Relaxed crystal structures

Cu2MgSiTeSe3 (Cm), relaxed in r2SCAN:
{"group": "Cm", "cell": {"a": 8.221, "b": 8.182, "c": 6.846, "beta": 125.95}, "sites": [["Cu", "4b", 0, 0.2374, 0], ["Mg", "2a", 0.4959, 0, 0.4671], ["Si", "2a", 0.9797, 0, 0.4823], ["Te", "2a", 0.3571, 0, 0.7535], ["Se", "2a", 0.885, 0, 0.7397], ["Se", "4b", 0.3611, 0.2746, 0.2292]]}

MgCu3ZnSi (R3m), relaxed in r2SCAN:
{"group": "R3m", "cell": {"a": 4.923, "c": 11.426}, "sites": [["Mg", "3a", 0, 0, 0.375], ["Zn", "3a", 0, 0, 0.626], ["Si", "3a", 0, 0, -0.0023], ["Cu", "9b", 0.4994, 0.5006, 0.4971]]}

MgIr2Zn5 (Amm2), relaxed in r2SCAN:
{"group": "Amm2", "cell": {"a": 4.394, "b": 5.439, "c": 9.39}, "sites": [["Ir", "2a", 0, 0, 0.3333], ["Mg", "2a", 0, 0, 0.833], ["Zn", "4d", 0, 0.2564, 0.0856], ["Ir", "2b", 0.5, 0, 0.6696], ["Zn", "2b", 0.5, 0, 0.1682], ["Zn", "4e", 0.5, 0.2606, 0.9176]]}

MgOs2Zn5 (Amm2), relaxed in r2SCAN:
{"group": "Amm2", "cell": {"a": 4.402, "b": 5.44, "c": 9.346}, "sites": [["Os", "2a", 0, 0, 0.3333], ["Mg", "2a", 0, 0, 0.8358], ["Zn", "4d", 0, 0.2607, 0.0874], ["Os", "2b", 0.5, 0, 0.6703], ["Zn", "2b", 0.5, 0, 0.1697], ["Zn", "4e", 0.5, 0.2615, 0.9167]]}

OsZn3 (P63/mmc), relaxed in r2SCAN:
{"group": "P6_3/mmc", "cell": {"a": 5.355, "c": 4.369}, "sites": [["Os", "2c", "1/3", "2/3", 0.25], ["Zn", "6h", 0.8299, 0.6598, 0.25]]}

MgPt4Hg3 (I4/mmm), relaxed in r2SCAN:
{"group": "I4/mmm", "cell": {"a": 5.941, "c": 7.751}, "sites": [["Mg", "2a", 0, 0, 0], ["Hg", "2b", 0, 0, 0.5], ["Hg", "4c", 0, 0.5, 0], ["Pt", "8f", 0.25, 0.25, 0.25]]}

MgNi4Zn3 (I4/mmm), relaxed in r2SCAN:
{"group": "I4/mmm", "cell": {"a": 5.501, "c": 6.316}, "sites": [["Mg", "2a", 0, 0, 0], ["Zn", "2b", 0, 0, 0.5], ["Zn", "4c", 0, 0.5, 0], ["Ni", "8f", 0.25, 0.25, 0.25]]}

MgIr2Zn5 (P4/mmm), relaxed in r2SCAN:
{"group": "P4/mmm", "cell": {"a": 3.73, "c": 8}, "sites": [["Mg", "1a", 0, 0, 0], ["Ir", "1c", 0.5, 0.5, 0], ["Ir", "1b", 0, 0, 0.5], ["Zn", "1d", 0.5, 0.5, 0.5], ["Zn", "4i", 0, 0.5, 0.2534]]}

MgRhIr2Zn6 (Cmmm), relaxed in r2SCAN:
{"group": "Cmmm", "cell": {"a": 3.926, "b": 20.549, "c": 3.438}, "sites": [["Mg", "2a", 0, 0, 0], ["Rh", "2c", 0.5, 0, 0.5], ["Zn", "4i", 0, 0.398, 0], ["Zn", "4j", 0, 0.1013, 0.5], ["Ir", "4i", 0, 0.1958, 0], ["Zn", "4j", 0, 0.2959, 0.5]]}

MgIr2Zn5 (I4mm), relaxed in r2SCAN:
{"group": "I4mm", "cell": {"a": 3.858, "c": 14.996}, "sites": [["Ir", "2a", 0, 0, 0.125], ["Ir", "2a", 0, 0, 0.8804], ["Mg", "2a", 0, 0, 0.3731], ["Zn", "2a", 0, 0, 0.6266], ["Zn", "4b", 0, 0.5, 0.0037], ["Zn", "4b", 0, 0.5, 0.2486]]}

MgIr2Zn5 (Pmm2), relaxed in r2SCAN:
{"group": "Pmm2", "cell": {"a": 4.84, "b": 5.466, "c": 13.832}, "sites": [["Zn", "1a", 0, 0, 0], ["Mg", "1b", 0, 0.5, 0.1245], ["Zn", "1d", 0.5, 0.5, 0.2302], ["Mg", "1c", 0.5, 0, 0.3722], ["Zn", "1a", 0, 0, 0.4805], ["Mg", "1b", 0, 0.5, 0.6086], ["Zn", "1d", 0.5, 0.5, 0.716], ["Zn", "1c", 0.5, 0, 0.8918], ["Ir", "2h", 0.5, 0.2522, 0.0537], ["Zn", "2e", 0.2506, 0, 0.1787], ["Ir", "2g", 0, 0.2489, 0.3038], ["Zn", "2f", 0.2543, 0.5, 0.4256], ["Ir", "2h", 0.5, 0.2448, 0.552], ["Zn", "2e", 0.2491, 0, 0.6803], ["Zn", "2g", 0, 0.2449, 0.8057], ["Zn", "2f", 0.2506, 0.5, 0.9259]]}
